Relaxed structures: Ccce AuSn4(110) on R-3m NaN3(01-12)

3 cells of AuSn4(110) on 7 of NaN3(01-12), with [001] along [20-2-1]; the film is strained by +3.5% and −0.1% in the plane and −1.8% along its normal. The learned potential PET-MAD placed the film on the substrate, for up to three pairs of terminations. DFT then relaxed up to 6 Å on each side of the interface, with the rest of the substrate held and the rest of the film rigid, and the same atoms of each slab alone.

The interface (15 Au, 147 N, 49 Na and 60 Sn atoms), relaxed in r2SCAN+rVV10:
271
Lattice="3.5514 5.4821 0 -17.7573 10.9642 0 0 0 46.08" pbc="T T F"
N -1.79 2.361 6.554
N -12.444 7.843 6.554
N -8.893 7.843 6.554
N -5.342 7.843 6.554
N -1.79 7.843 6.554
N -15.996 13.325 6.554
N -12.444 13.325 6.554
N -1.785 1.232 6.847
N -8.888 6.714 6.847
N -5.337 6.714 6.847
N -1.785 6.714 6.847
N -15.991 12.196 6.847
N -12.44 12.196 6.847
N -8.888 12.196 6.847
Na -3.562 3.949 6.889
Na -0.01 3.949 6.889
Na -14.216 9.431 6.889
Na -10.665 9.431 6.889
Na -7.113 9.431 6.889
Na -3.562 9.431 6.889
Na -14.216 14.913 6.889
N -8.884 5.574 7.142
N -5.333 5.574 7.142
N -1.782 5.574 7.142
N 1.77 5.574 7.142
N -15.987 11.056 7.142
N -12.436 11.056 7.142
N -8.884 11.056 7.142
N -3.562 3.57 9.33
N -0.011 3.57 9.33
N -14.216 9.052 9.33
N -10.665 9.052 9.33
N -7.114 9.052 9.33
N -3.562 9.052 9.33
N -14.216 14.534 9.33
N -3.556 2.465 9.713
N -0.004 2.465 9.713
Na -5.331 5.209 9.665
Na -1.78 5.209 9.665
Na 1.772 5.209 9.665
N -10.659 7.947 9.713
N -7.107 7.947 9.713
N -3.556 7.947 9.713
Na -15.985 10.691 9.665
Na -12.434 10.691 9.665
Na -8.883 10.691 9.665
Na -5.331 10.691 9.665
N -14.21 13.429 9.713
N -10.658 13.429 9.713
N 0.003 1.359 10.101
N -10.652 6.841 10.101
N -7.1 6.841 10.101
N -3.549 6.841 10.101
N 0.003 6.841 10.101
N -14.203 12.323 10.101
N -10.652 12.323 10.101
N -5.327 4.715 12.106
N -1.776 4.715 12.106
N 1.776 4.715 12.106
N -15.982 10.197 12.106
N -12.43 10.197 12.106
N -8.879 10.197 12.106
N -5.327 10.197 12.106
Na 0 0.881 12.547
N -5.327 3.622 12.547
N -1.776 3.622 12.547
N 1.776 3.622 12.547
Na -7.103 6.363 12.547
Na -3.551 6.363 12.547
Na 0 6.363 12.547
N -12.43 9.104 12.547
N -8.879 9.104 12.547
N -5.327 9.104 12.547
Na -14.206 11.845 12.547
Na -10.654 11.845 12.547
Na -7.103 11.845 12.547
N -12.43 14.586 12.547
N -1.776 2.528 12.988
N -12.43 8.01 12.988
N -8.879 8.01 12.988
N -5.327 8.01 12.988
N -1.776 8.01 12.988
N -15.982 13.492 12.988
N -12.43 13.492 12.988
N 0 0.383 14.958
N -7.103 5.865 14.958
N -3.551 5.865 14.958
N 0 5.865 14.958
N -14.206 11.347 14.958
N -10.654 11.348 14.958
N -7.103 11.348 14.958
Na -1.776 2.031 15.399
N -7.103 4.772 15.399
N -3.551 4.772 15.399
N 0 4.772 15.399
Na -8.879 7.513 15.399
Na -5.327 7.513 15.399
Na -1.776 7.513 15.399
N -14.206 10.254 15.399
N -10.654 10.254 15.399
N -7.103 10.254 15.399
Na -15.982 12.995 15.399
Na -12.43 12.995 15.399
Na -8.879 12.995 15.399
N -14.206 15.736 15.399
N -3.551 3.679 15.84
N 0 3.679 15.84
N -14.206 9.161 15.84
N -10.654 9.161 15.84
N -7.103 9.161 15.84
N -3.551 9.161 15.84
N -14.206 14.643 15.84
N -1.776 1.534 17.811
N -8.879 7.016 17.811
N -5.327 7.016 17.811
N -1.776 7.016 17.811
N -15.982 12.498 17.811
N -12.43 12.498 17.811
N -8.879 12.498 17.811
Na -3.551 3.181 18.252
Na 0 3.181 18.252
N -8.879 5.922 18.252
N -5.327 5.922 18.252
N -1.776 5.922 18.252
N 1.776 5.922 18.252
Na -10.654 8.663 18.252
Na -7.103 8.664 18.252
Na -3.551 8.664 18.252
N -15.982 11.405 18.252
N -12.43 11.405 18.252
N -8.879 11.405 18.252
Na -14.206 14.146 18.252
Na -10.654 14.146 18.252
N -5.327 4.829 18.693
N -1.776 4.829 18.693
N 1.776 4.829 18.693
N -15.982 10.311 18.693
N -12.43 10.311 18.693
N -8.879 10.311 18.693
N -5.327 10.311 18.693
N 0.018 2.714 20.731
N -3.543 2.75 20.713
N -10.637 8.244 20.727
N -7.124 8.248 20.743
N -3.557 8.23 20.734
N -14.202 13.708 20.691
N -10.627 13.711 20.699
N 0.023 1.607 21.122
Na -5.31 4.366 21.112
Na -1.758 4.386 21.082
Na 1.795 4.367 21.139
N -10.669 7.12 21.065
N -7.091 7.12 21.064
N -3.553 7.113 21.096
N 0.027 7.111 21.059
Na -12.409 9.854 21.129
Na -8.905 9.882 21.112
Na -5.33 9.873 21.128
N -14.195 12.594 21.058
N -10.662 12.616 21.122
Na -12.425 15.334 21.091
N -7.059 5.994 21.388
N 0.044 5.993 21.407
N -14.188 11.482 21.426
N -7.148 11.482 21.404
N 0.03 0.503 21.515
N -3.549 5.999 21.458
N -10.697 11.525 21.548
N -1.702 4.072 23.526
N -12.428 14.909 23.554
N -5.31 4.088 23.654
N 1.8 4.061 23.702
N -8.866 7.272 23.723
N -8.876 8.441 23.692
N -12.412 9.575 23.659
N -8.885 9.617 23.668
N -5.331 9.567 23.674
N -1.697 2.926 23.787
Na -7.064 5.687 23.834
Na 0.045 5.687 23.846
N -1.76 8.406 23.833
Na -14.205 11.14 23.8
N 1.8 2.902 23.915
Na -3.522 5.667 23.922
Na -7.131 11.196 23.874
Na 0.033 0.155 24.024
N -1.751 7.255 24.021
N -12.434 8.432 23.95
N -5.315 8.424 23.956
Na -10.659 11.18 23.998
N -12.458 13.822 23.994
N -1.716 1.797 24.09
N -15.954 12.72 24.136
N -8.905 12.784 24.241
N -5.302 7.292 24.253
N -12.487 12.748 24.473
Sn -3.099 2.788 26.733
Sn -8.958 6.505 26.749
Sn -14.865 10.147 26.81
Sn -13.193 12.603 27.223
Sn -1.462 5.231 27.396
Sn -7.327 8.924 27.365
Sn 1.028 3.421 27.546
Sn -4.878 7.091 27.539
Sn -10.772 10.758 27.624
Au -14.026 15.201 27.66
Au -2.195 7.899 27.76
Au -8.063 11.569 27.75
Sn -1.075 1.129 28.22
Sn -6.952 4.825 28.232
Sn -12.908 8.444 28.277
Sn -3.667 3.842 29.428
Sn -9.563 7.511 29.442
Sn -15.519 11.152 29.453
Sn 0.456 5.242 30.181
Sn -5.446 8.905 30.202
Sn -8.235 10.202 30.244
Sn -14.189 13.889 30.198
Au 0.627 2.398 30.259
Au -5.254 6.059 30.277
Sn -2.341 6.553 30.262
Au -11.184 9.726 30.274
Sn -11.395 12.585 30.252
Sn -1.883 2.738 31.48
Sn -7.772 6.386 31.475
Sn -13.71 10.047 31.48
Sn -5.658 3.711 31.989
Sn -11.578 7.366 31.989
Sn -17.497 11.02 31.989
Sn 1.599 3.076 32.942
Sn -4.32 6.731 32.942
Sn -10.239 10.385 32.942
Au 1.145 5.931 33.11
Au -4.774 9.585 33.11
Au -10.693 13.24 33.11
Sn -1.681 5.141 33.279
Sn -7.6 8.796 33.279
Sn -13.52 12.451 33.279
Sn -3.928 2.644 34.236
Sn -9.847 6.298 34.236
Sn -15.766 9.953 34.236
Sn -0.539 1.878 34.753
Sn -6.458 5.533 34.753
Sn -12.377 9.188 34.753
Au -1.946 4.017 35.917
Sn 0.829 4.977 35.935
Sn -2.615 6.842 35.946
Au -7.865 7.672 35.917
Sn -5.09 8.632 35.935
Sn -8.534 10.497 35.946
Au -13.784 11.326 35.917
Sn -11.009 12.286 35.935
Sn -14.453 14.151 35.946
Sn -4.614 4.551 36.837
Sn -10.533 8.205 36.837
Sn -16.452 11.86 36.837
Sn -2.309 1.919 37.872
Sn -8.228 5.573 37.872
Sn -14.147 9.228 37.872
Au -1.482 7.646 38.404
Au -7.401 11.301 38.404
Au -13.32 14.955 38.404
Sn -1.035 4.889 38.529
Sn -6.954 8.544 38.529
Sn -12.873 12.199 38.529
Sn 1.706 3.457 38.755
Sn -4.213 7.111 38.755
Sn -10.133 10.766 38.755
Sn 0.074 0.964 39.555
Sn -5.845 4.619 39.555
Sn -11.764 8.274 39.555

The strained slab of Ccce AuSn4(110) alone (15 Au and 60 Sn atoms), relaxed in r2SCAN+rVV10:
75
Lattice="3.5514 5.4821 0 -17.7573 10.9642 0 0 0 25.92" pbc="T T F"
Sn -2.986 2.839 6.499
Sn -8.905 6.494 6.499
Sn -14.825 10.149 6.499
Sn -1.38 5.3 7.251
Sn -7.299 8.954 7.251
Sn -13.218 12.609 7.251
Sn 1.137 3.525 7.491
Sn -4.782 7.179 7.491
Sn -10.701 10.834 7.491
Au -2.07 7.974 7.645
Au -7.99 11.628 7.645
Au -13.908 15.283 7.645
Sn -1.069 1.182 8.149
Sn -6.988 4.837 8.149
Sn -12.907 8.491 8.149
Sn -3.594 3.86 9.213
Sn -9.513 7.515 9.213
Sn -15.432 11.17 9.213
Au 0.699 2.386 10.134
Sn 0.458 5.242 10.109
Au -5.22 6.04 10.134
Sn -2.304 6.564 10.104
Sn -5.461 8.897 10.109
Au -11.139 9.695 10.134
Sn -8.223 10.218 10.104
Sn -11.38 12.551 10.108
Sn -14.142 13.873 10.104
Sn -1.847 2.714 11.296
Sn -7.766 6.369 11.296
Sn -13.685 10.024 11.296
Sn -5.594 3.696 11.836
Sn -11.514 7.351 11.836
Sn -17.433 11.006 11.836
Sn 1.663 3.061 12.79
Sn -4.256 6.716 12.79
Sn -10.175 10.371 12.79
Au 1.209 5.916 12.958
Au -4.71 9.571 12.958
Au -10.629 13.225 12.958
Sn -1.617 5.127 13.127
Sn -7.536 8.781 13.127
Sn -13.456 12.436 13.127
Sn -3.864 2.629 14.083
Sn -9.783 6.284 14.083
Sn -15.702 9.938 14.083
Sn -0.475 1.864 14.601
Sn -6.394 5.518 14.601
Sn -12.313 9.173 14.601
Au -1.882 4.002 15.764
Sn 0.893 4.962 15.783
Sn -2.551 6.827 15.793
Au -7.801 7.657 15.764
Sn -5.026 8.617 15.783
Sn -8.47 10.482 15.793
Au -13.72 11.312 15.764
Sn -10.945 12.272 15.783
Sn -14.389 14.137 15.793
Sn -4.55 4.536 16.685
Sn -10.469 8.191 16.685
Sn -16.388 11.845 16.685
Sn -2.245 1.904 17.72
Sn -8.164 5.559 17.72
Sn -14.083 9.214 17.72
Au -1.418 7.631 18.252
Au -7.337 11.286 18.252
Au -13.256 14.941 18.252
Sn -0.971 4.875 18.377
Sn -6.89 8.53 18.377
Sn -12.809 12.184 18.377
Sn 1.77 3.442 18.602
Sn -4.149 7.097 18.602
Sn -10.069 10.752 18.602
Sn 0.138 0.95 19.403
Sn -5.781 4.604 19.403
Sn -11.7 8.259 19.403

The interface (15 Au, 147 N, 49 Na and 60 Sn atoms), relaxed in r2SCAN+rVV10:
271
Lattice="3.5514 5.4821 0 -17.7573 10.9642 0 0 0 48" pbc="T T F"
N -1.79 2.361 7.439
N -12.444 7.843 7.439
N -8.893 7.843 7.439
N -5.342 7.843 7.439
N -1.79 7.843 7.439
N -15.996 13.325 7.439
N -12.444 13.325 7.439
N -1.785 1.232 7.731
N -8.888 6.714 7.731
N -5.337 6.714 7.731
N -1.785 6.714 7.731
N -15.991 12.196 7.731
N -12.44 12.196 7.731
N -8.888 12.196 7.731
Na -3.562 3.949 7.774
Na -0.01 3.949 7.774
Na -14.216 9.431 7.774
Na -10.665 9.431 7.774
Na -7.113 9.431 7.774
Na -3.562 9.431 7.774
Na -14.216 14.913 7.774
N -8.884 5.574 8.027
N -5.333 5.574 8.027
N -1.782 5.574 8.027
N 1.77 5.574 8.027
N -15.987 11.056 8.027
N -12.436 11.056 8.027
N -8.884 11.056 8.027
N -3.562 3.57 10.214
N -0.011 3.57 10.214
N -14.216 9.052 10.214
N -10.665 9.052 10.214
N -7.114 9.052 10.214
N -3.562 9.052 10.214
N -14.216 14.534 10.214
Na -5.331 5.209 10.549
Na -1.78 5.209 10.549
Na 1.772 5.209 10.549
Na -15.985 10.691 10.549
Na -12.434 10.691 10.549
Na -8.883 10.691 10.549
Na -5.331 10.691 10.549
N -3.556 2.465 10.598
N -0.004 2.465 10.598
N -10.659 7.947 10.598
N -7.107 7.947 10.598
N -3.556 7.947 10.598
N -14.21 13.429 10.598
N -10.658 13.429 10.598
N 0.003 1.359 10.985
N -10.652 6.841 10.985
N -7.1 6.841 10.985
N -3.549 6.841 10.985
N 0.003 6.841 10.985
N -14.203 12.323 10.985
N -10.652 12.323 10.985
N -5.327 4.715 12.99
N -1.776 4.715 12.99
N 1.776 4.715 12.99
N -15.982 10.197 12.99
N -12.43 10.197 12.99
N -8.879 10.197 12.99
N -5.327 10.197 12.99
Na 0 0.881 13.431
N -5.327 3.622 13.431
N -1.776 3.622 13.431
N 1.776 3.622 13.431
Na -7.103 6.363 13.431
Na -3.551 6.363 13.431
Na 0 6.363 13.431
N -12.43 9.104 13.431
N -8.879 9.104 13.431
N -5.327 9.104 13.431
Na -14.206 11.845 13.431
Na -10.654 11.845 13.431
Na -7.103 11.845 13.431
N -12.43 14.586 13.431
N -1.776 2.528 13.872
N -12.43 8.01 13.872
N -8.879 8.01 13.872
N -5.327 8.01 13.872
N -1.776 8.01 13.872
N -15.982 13.492 13.872
N -12.43 13.492 13.872
N 0 0.383 15.843
N -7.103 5.865 15.843
N -3.551 5.865 15.843
N 0 5.865 15.843
N -14.206 11.347 15.843
N -10.654 11.348 15.843
N -7.103 11.348 15.843
Na -1.776 2.031 16.284
N -7.103 4.772 16.284
N -3.551 4.772 16.284
N 0 4.772 16.284
Na -8.879 7.513 16.284
Na -5.327 7.513 16.284
Na -1.776 7.513 16.284
N -14.206 10.254 16.284
N -10.654 10.254 16.284
N -7.103 10.254 16.284
Na -15.982 12.995 16.284
Na -12.43 12.995 16.284
Na -8.879 12.995 16.284
N -14.206 15.736 16.284
N -3.551 3.679 16.724
N 0 3.679 16.724
N -14.206 9.161 16.724
N -10.654 9.161 16.724
N -7.103 9.161 16.724
N -3.551 9.161 16.724
N -14.206 14.643 16.724
N -1.776 1.534 18.695
N -8.879 7.016 18.695
N -5.327 7.016 18.695
N -1.776 7.016 18.695
N -15.982 12.498 18.695
N -12.43 12.498 18.695
N -8.879 12.498 18.695
Na -3.551 3.181 19.136
Na 0 3.181 19.136
N -8.879 5.922 19.136
N -5.327 5.922 19.136
N -1.776 5.922 19.136
N 1.776 5.922 19.136
Na -10.654 8.663 19.136
Na -7.103 8.664 19.136
Na -3.551 8.664 19.136
N -15.982 11.405 19.136
N -12.43 11.405 19.136
N -8.879 11.405 19.136
Na -14.206 14.146 19.136
Na -10.654 14.146 19.136
N -5.327 4.829 19.577
N -1.776 4.829 19.577
N 1.776 4.829 19.577
N -15.982 10.311 19.577
N -12.43 10.311 19.577
N -8.879 10.311 19.577
N -5.327 10.311 19.577
N -3.539 2.724 21.611
N -0.004 2.726 21.613
N -10.655 8.219 21.596
N -7.106 8.21 21.613
N -3.554 8.227 21.593
N -14.213 13.695 21.603
N -10.648 13.696 21.593
N -3.543 7.11 21.949
N 0.012 1.606 21.964
Na -5.323 4.371 21.995
Na -1.774 4.36 21.999
Na 1.767 4.375 21.978
N -10.652 7.106 21.971
N -7.105 7.096 21.985
N -0.003 7.092 21.982
Na -5.333 9.848 22.02
Na -12.432 9.852 22.002
Na -8.881 9.859 21.994
N -14.217 12.588 21.993
N -10.659 12.586 21.975
Na -12.416 15.311 22.011
N 0.026 0.49 22.316
N -3.532 5.995 22.307
N -7.098 11.479 22.346
N -7.103 5.986 22.358
N -0.018 5.982 22.356
N -14.221 11.484 22.384
N -10.67 11.48 22.357
N -5.286 4.029 24.47
N 1.762 4.021 24.482
N -12.446 9.514 24.477
N -8.887 9.525 24.482
N -5.346 9.522 24.549
N -1.755 4.072 24.564
N -12.44 14.989 24.55
N -1.752 2.898 24.674
Na -3.526 5.679 24.724
N -12.453 8.363 24.722
N -8.861 8.38 24.733
Na -0.009 0.128 24.751
N -1.748 1.74 24.802
N 1.762 2.891 24.787
Na -7.096 5.602 24.827
Na 0.005 5.67 24.846
N -5.339 8.368 24.781
N -1.75 8.379 24.79
Na -14.203 11.098 24.824
Na -10.676 11.132 24.821
Na -7.1 11.14 24.802
N -12.446 13.847 24.839
N -8.838 7.246 25.025
N -5.333 7.223 25.01
N -8.893 12.71 24.991
N -1.764 7.259 25.124
N -16.006 12.727 25.116
N -12.454 12.718 25.137
Sn -10.865 8.944 27.71
Sn -16.755 12.507 27.741
Sn -4.944 5.19 27.759
Sn -2.151 3.982 28.022
Sn -8.185 7.548 27.97
Au -1.735 1.257 28.118
Au -7.645 4.89 28.225
Sn -6.837 10.233 28.349
Sn -0.917 6.757 28.429
Sn -14.029 11.313 28.434
Au -13.524 8.617 28.51
Sn -12.727 14.174 28.47
Sn 1.613 4.17 29.02
Sn -4.193 7.793 29.035
Sn -9.797 11.444 28.968
Sn -0.475 2.051 30.552
Au -0.802 4.851 30.561
Sn -6.17 5.742 30.562
Au -6.662 8.529 30.584
Sn -11.825 9.534 30.617
Au -12.357 12.292 30.605
Sn -3.726 4.028 30.689
Sn -9.511 7.676 30.708
Sn -15.873 11.243 30.771
Sn -14.196 14.387 31.288
Sn -2.286 7.175 31.377
Sn -8.113 10.816 31.446
Sn -10.529 13.622 32.249
Sn 1.095 6.149 32.296
Sn -4.745 9.836 32.264
Sn -0.882 3.787 33.211
Sn -6.801 7.442 33.211
Sn -12.721 11.096 33.211
Au -3.709 3.001 33.384
Au -9.628 6.655 33.384
Au -15.547 10.31 33.384
Sn -4.16 5.852 33.551
Sn -10.079 9.507 33.551
Sn -15.998 13.162 33.551
Sn 3.093 5.217 34.504
Sn -2.826 8.871 34.504
Sn -8.745 12.526 34.504
Sn -0.624 6.198 35.068
Sn -6.543 9.852 35.068
Sn -12.462 13.507 35.068
Sn -2.823 3.748 36.138
Sn -8.742 7.402 36.138
Sn -14.662 11.057 36.138
Au -3.221 6.561 36.221
Au -9.14 10.216 36.221
Au -15.059 13.87 36.221
Sn -0.147 2.245 36.336
Sn -6.066 5.9 36.336
Sn -11.985 9.554 36.336
Sn 1.115 5.074 37.189
Sn -4.804 8.729 37.189
Sn -10.723 12.384 37.189
Sn -1.264 7.783 37.983
Sn -7.183 11.438 37.983
Sn -13.102 15.092 37.983
Au -0.352 0.969 38.824
Au -6.271 4.624 38.824
Au -12.191 8.278 38.824
Sn -3.583 5.506 38.911
Sn -9.502 9.16 38.911
Sn -15.421 12.815 38.911
Sn -1.127 3.636 39.093
Sn -7.046 7.291 39.093
Sn -12.965 10.946 39.093
Sn 0.53 6.045 39.979
Sn -5.389 9.7 39.979
Sn -11.308 13.355 39.979
Sn -2.844 7.918 40.626
Sn -8.763 11.573 40.626
Sn -14.682 15.227 40.626

The strained slab of Ccce AuSn4(110) alone (15 Au and 60 Sn atoms), relaxed in r2SCAN+rVV10:
75
Lattice="3.5514 5.4821 0 -17.7573 10.9642 0 0 0 25.92" pbc="T T F"
Sn 0.96 1.648 6.459
Sn -4.955 5.304 6.459
Sn -10.875 8.954 6.459
Sn -2.181 4.041 6.884
Sn -8.096 7.697 6.888
Sn -14.021 11.35 6.898
Au -1.73 1.336 7.126
Au -7.643 4.993 7.132
Au -13.565 8.646 7.138
Sn -0.92 6.846 7.289
Sn -6.834 10.505 7.29
Sn -12.757 14.159 7.29
Sn 1.781 4.198 7.839
Sn -4.124 7.852 7.836
Sn -10.04 11.504 7.833
Sn -0.218 2.136 9.361
Au -0.79 4.901 9.381
Sn -6.123 5.796 9.363
Au -6.706 8.559 9.384
Sn -12.04 9.453 9.364
Au -12.617 12.216 9.383
Sn -3.765 4.008 9.465
Sn -9.685 7.662 9.465
Sn -15.615 11.319 9.469
Sn -2.301 7.18 10.221
Sn -8.22 10.835 10.221
Sn -14.14 14.488 10.216
Sn 1.146 6.21 11.017
Sn -4.769 9.868 11.014
Sn -10.685 13.525 11.015
Sn -0.971 3.768 11.979
Sn -6.89 7.423 11.979
Sn -12.809 11.078 11.979
Au -3.797 2.982 12.152
Au -9.717 6.637 12.152
Au -15.636 10.292 12.152
Sn -4.248 5.834 12.318
Sn -10.167 9.488 12.318
Sn -16.087 13.143 12.318
Sn 3.005 5.198 13.272
Sn -2.914 8.853 13.272
Sn -8.833 12.508 13.272
Sn -0.712 6.179 13.836
Sn -6.631 9.834 13.836
Sn -12.55 13.489 13.836
Sn -2.912 3.729 14.905
Sn -8.831 7.384 14.905
Sn -14.75 11.038 14.905
Au -3.309 6.542 14.989
Au -9.229 10.197 14.989
Au -15.148 13.852 14.989
Sn -0.235 2.226 15.104
Sn -6.154 5.881 15.104
Sn -12.073 9.536 15.104
Sn 1.027 5.055 15.957
Sn -4.892 8.71 15.957
Sn -10.811 12.365 15.957
Sn -1.352 7.764 16.75
Sn -7.271 11.419 16.75
Sn -13.19 15.074 16.75
Au -0.441 0.95 17.592
Au -6.36 4.605 17.592
Au -12.279 8.26 17.592
Sn -3.671 5.487 17.679
Sn -9.59 9.142 17.679
Sn -15.509 12.796 17.679
Sn -1.215 3.617 17.861
Sn -7.134 7.272 17.861
Sn -13.053 10.927 17.861
Sn 0.442 6.027 18.747
Sn -5.478 9.681 18.747
Sn -11.397 13.336 18.747
Sn -2.932 7.899 19.394
Sn -8.851 11.554 19.394
Sn -14.77 15.209 19.394

The interface (15 Au, 147 N, 49 Na and 60 Sn atoms), relaxed in r2SCAN+rVV10:
271
Lattice="3.5514 5.4821 0 -17.7573 10.9642 0 0 0 48" pbc="T T F"
N -1.79 2.361 7.175
N -12.444 7.843 7.175
N -8.893 7.843 7.175
N -5.342 7.843 7.175
N -1.79 7.843 7.175
N -15.996 13.325 7.175
N -12.444 13.325 7.175
N -1.785 1.232 7.468
Na -3.562 3.949 7.51
Na -0.01 3.949 7.51
N -8.888 6.714 7.468
N -5.337 6.714 7.468
N -1.785 6.714 7.468
Na -14.216 9.431 7.51
Na -10.665 9.431 7.51
Na -7.113 9.431 7.51
Na -3.562 9.431 7.51
N -15.991 12.196 7.468
N -12.44 12.196 7.468
N -8.888 12.196 7.468
Na -14.216 14.913 7.51
N -8.884 5.574 7.763
N -5.333 5.574 7.763
N -1.782 5.574 7.763
N 1.77 5.574 7.763
N -15.987 11.056 7.763
N -12.436 11.056 7.763
N -8.884 11.056 7.763
N -3.562 3.57 9.95
N -0.011 3.57 9.95
N -14.216 9.052 9.95
N -10.665 9.052 9.95
N -7.114 9.052 9.95
N -3.562 9.052 9.95
N -14.216 14.534 9.95
N -3.556 2.465 10.334
N -0.004 2.465 10.334
Na -5.331 5.209 10.286
Na -1.78 5.209 10.286
Na 1.772 5.209 10.286
N -10.659 7.947 10.334
N -7.107 7.947 10.334
N -3.556 7.947 10.334
Na -15.985 10.691 10.286
Na -12.434 10.691 10.286
Na -8.883 10.691 10.286
Na -5.331 10.691 10.286
N -14.21 13.429 10.334
N -10.658 13.429 10.334
N 0.003 1.359 10.722
N -10.652 6.841 10.722
N -7.1 6.841 10.722
N -3.549 6.841 10.722
N 0.003 6.841 10.722
N -14.203 12.323 10.722
N -10.652 12.323 10.722
N -5.327 4.715 12.726
N -1.776 4.715 12.726
N 1.776 4.715 12.726
N -15.982 10.197 12.726
N -12.43 10.197 12.726
N -8.879 10.197 12.726
N -5.327 10.197 12.726
Na 0 0.881 13.167
N -5.327 3.622 13.167
N -1.776 3.622 13.167
N 1.776 3.622 13.167
Na -7.103 6.363 13.167
Na -3.551 6.363 13.167
Na 0 6.363 13.167
N -12.43 9.104 13.167
N -8.879 9.104 13.167
N -5.327 9.104 13.167
Na -14.206 11.845 13.167
Na -10.654 11.845 13.167
Na -7.103 11.845 13.167
N -12.43 14.586 13.167
N -1.776 2.528 13.608
N -12.43 8.01 13.608
N -8.879 8.01 13.608
N -5.327 8.01 13.608
N -1.776 8.01 13.608
N -15.982 13.492 13.608
N -12.43 13.492 13.608
N 0 0.383 15.579
N -7.103 5.865 15.579
N -3.551 5.865 15.579
N 0 5.865 15.579
N -14.206 11.347 15.579
N -10.654 11.348 15.579
N -7.103 11.348 15.579
Na -1.776 2.031 16.02
N -7.103 4.772 16.02
N -3.551 4.772 16.02
N 0 4.772 16.02
Na -8.879 7.513 16.02
Na -5.327 7.513 16.02
Na -1.776 7.513 16.02
N -14.206 10.254 16.02
N -10.654 10.254 16.02
N -7.103 10.254 16.02
Na -15.982 12.995 16.02
Na -12.43 12.995 16.02
Na -8.879 12.995 16.02
N -14.206 15.736 16.02
N -3.551 3.679 16.461
N 0 3.679 16.461
N -14.206 9.161 16.461
N -10.654 9.161 16.461
N -7.103 9.161 16.461
N -3.551 9.161 16.461
N -14.206 14.643 16.461
N -1.776 1.534 18.431
N -8.879 7.016 18.431
N -5.327 7.016 18.431
N -1.776 7.016 18.431
N -15.982 12.498 18.431
N -12.43 12.498 18.431
N -8.879 12.498 18.431
Na -3.551 3.181 18.872
Na 0 3.181 18.872
N -8.879 5.922 18.872
N -5.327 5.922 18.872
N -1.776 5.922 18.872
N 1.776 5.922 18.872
Na -10.654 8.663 18.872
Na -7.103 8.664 18.872
Na -3.551 8.664 18.872
N -15.982 11.405 18.872
N -12.43 11.405 18.872
N -8.879 11.405 18.872
Na -14.206 14.146 18.872
Na -10.654 14.146 18.872
N -5.327 4.829 19.313
N -1.776 4.829 19.313
N 1.776 4.829 19.313
N -15.982 10.311 19.313
N -12.43 10.311 19.313
N -8.879 10.311 19.313
N -5.327 10.311 19.313
N -3.539 2.732 21.333
N 0.024 2.733 21.347
N -10.652 8.19 21.341
N -7.082 8.193 21.339
N -3.562 8.215 21.348
N -10.655 13.705 21.344
N -14.208 13.703 21.363
N 0.007 1.614 21.699
Na -1.749 4.349 21.733
Na -5.324 4.36 21.729
Na 1.77 4.384 21.709
N -10.639 7.082 21.728
N -7.108 7.078 21.704
N -3.539 7.093 21.691
N -0.003 7.11 21.733
Na -12.415 9.834 21.699
Na -8.857 9.827 21.738
Na -5.337 9.832 21.726
N -14.18 12.58 21.702
N -10.648 12.58 21.674
Na -12.421 15.336 21.761
N -3.517 5.974 22.036
N -14.153 11.46 22.045
N -10.64 11.456 22.006
N -0.011 0.498 22.053
N -7.133 5.966 22.07
N -0.017 6.009 22.134
N -7.074 11.46 22.119
N -5.326 4.006 24.246
N 1.8 4.099 24.225
N -8.845 9.484 24.247
N -12.417 9.554 24.23
N 1.829 2.926 24.292
N -1.741 4.044 24.278
N -5.348 9.535 24.338
Na -3.505 5.632 24.431
N -12.433 8.389 24.409
Na -10.621 11.143 24.4
N -15.918 12.727 24.398
N -12.4 14.992 24.358
Na 0.027 0.176 24.511
Na -7.132 5.629 24.49
N -5.339 8.367 24.454
Na -14.165 11.144 24.505
N -1.754 2.903 24.565
Na 0.015 5.675 24.575
N -5.331 7.202 24.565
N -8.847 8.361 24.604
N -1.777 8.368 24.607
Na -7.101 11.151 24.58
N -8.884 12.725 24.614
N -12.391 13.851 24.647
N -1.754 1.772 24.861
N -12.384 12.719 24.941
N -8.855 7.252 24.972
N -1.781 7.258 24.978
Sn 0.64 2.384 27.273
Sn -5.152 6.003 27.317
Sn -11.124 9.611 27.287
Sn -2.442 6.949 28.247
Sn -14.332 14.223 28.25
Sn -8.391 10.569 28.301
Sn 0.141 5.157 28.546
Sn -5.809 8.752 28.504
Sn -11.733 12.414 28.462
Au -0.679 0.47 28.729
Au -6.663 4.151 28.692
Au -12.581 7.786 28.704
Sn -1.959 2.951 29.286
Sn -7.914 6.602 29.305
Sn -13.805 10.263 29.283
Sn -4.56 5.535 30.245
Sn -10.474 9.185 30.209
Sn -16.365 12.848 30.193
Sn 2.668 4.636 31.172
Sn -0.495 6.953 31.243
Sn -3.274 8.325 31.154
Sn -6.45 10.599 31.228
Sn -9.209 11.975 31.165
Sn -12.328 14.242 31.22
Au -0.203 4.088 31.259
Au -6.129 7.75 31.254
Au -12.05 11.392 31.25
Sn -2.781 4.463 32.405
Sn -8.711 8.111 32.401
Sn -14.628 11.766 32.403
Sn -0.733 1.816 32.931
Sn -6.652 5.471 32.931
Sn -12.571 9.125 32.931
Sn 0.605 4.835 33.885
Sn -5.314 8.49 33.885
Sn -11.233 12.145 33.885
Au -3.4 2.208 34.053
Au -9.319 5.863 34.053
Au -15.238 9.517 34.053
Sn -2.675 6.901 34.222
Sn -8.594 10.556 34.222
Sn -14.513 14.21 34.222
Sn -4.921 4.403 35.178
Sn -10.841 8.058 35.178
Sn -16.76 11.713 35.178
Sn -1.525 3.598 35.76
Sn -7.444 7.253 35.76
Sn -13.363 10.907 35.76
Au -2.966 5.791 36.799
Sn -0.169 6.661 36.765
Au -8.885 9.446 36.799
Sn -6.088 10.315 36.765
Au -14.804 13.101 36.799
Sn -12.007 13.97 36.765
Sn 2.346 4.915 36.956
Sn -3.573 8.57 36.956
Sn -9.492 12.225 36.956
Sn 0.317 2.647 37.999
Sn -5.603 6.301 37.999
Sn -11.522 9.956 37.999
Sn -3.114 3.654 38.722
Sn -9.033 7.309 38.722
Sn -14.952 10.963 38.722
Au 0.045 0.161 39.337
Au -5.875 3.816 39.337
Au -11.794 7.471 39.337
Sn -2.01 6.496 39.501
Sn -7.929 10.151 39.501
Sn -13.848 13.805 39.501
Sn 0.902 5.037 39.854
Sn -5.017 8.692 39.854
Sn -10.936 12.347 39.854
Sn 1.217 2.133 40.902
Sn -4.702 5.788 40.902
Sn -10.622 9.443 40.902
